Relaxed structures from a DFT study of a free-standing 0.62 nm thick (110) film of CoSi (P213); 12 atomic layers, both faces Si-terminated and cut 0.58 Å above the next Co/Si layer

They can include metastable forms, forms that only their symmetry keeps from distorting, and reference structures, such as a clean host or a free molecule. Many lattices were held, and may come from another functional.

A film (8 Co and 8 Si atoms), relaxed in PBEsol:
16
Lattice="4.3833 0 0 0 6.1989 0 0 0 20.8" pbc="T T F"
Si 1.555 4.525 7.556
Si 0.63 2.092 8.092
Co 3.767 3.989 8.147
Co 2.785 1.64 8.749
Co 0.649 6.169 8.936
Si 2.89 5.668 9.488
Co 1.565 3.78 9.7
Si 3.694 3.132 10.229
Si 1.502 1.518 10.571
Co 3.756 0.869 11.1
Si 0.698 5.18 11.312
Co 2.84 4.679 11.864
Co 0.593 3.009 12.051
Co 1.575 0.66 12.653
Si 2.821 2.557 12.708
Si 3.746 0.124 13.244

A film (8 Co and 8 Si atoms), relaxed in r2SCAN:
16
Lattice="4.3833 0 0 0 6.1989 0 0 0 20.8" pbc="T T F"
Si 1.555 4.524 7.552
Si 0.629 2.096 8.095
Co 3.769 3.988 8.147
Co 2.784 1.641 8.754
Co 0.645 6.168 8.936
Si 2.888 5.666 9.487
Co 1.567 3.779 9.693
Si 3.696 3.131 10.229
Si 1.505 1.518 10.571
Co 3.759 0.87 11.107
Si 0.697 5.183 11.313
Co 2.837 4.68 11.864
Co 0.593 3.009 12.046
Co 1.577 0.661 12.653
Si 2.821 2.554 12.705
Si 3.747 0.125 13.248

A film (8 Co and 8 Si atoms, net moment 4 μB), relaxed in r2SCAN:
16
Lattice="4.3833 0 0 0 6.1989 0 0 0 20.8" pbc="T T F"
Si 1.543 4.507 7.558
Si 0.635 2.096 8.091
Co 3.753 3.952 8.16
Co 2.805 1.627 8.716
Co 0.662 6.183 8.925
Si 2.89 5.642 9.475
Co 1.556 3.767 9.734
Si 3.688 3.127 10.253
Si 1.496 1.523 10.547
Co 3.748 0.882 11.066
Si 0.698 5.206 11.325
Co 2.854 4.665 11.875
Co 0.614 3.022 12.084
Co 1.561 0.697 12.64
Si 2.827 2.553 12.709
Si 3.735 0.143 13.242
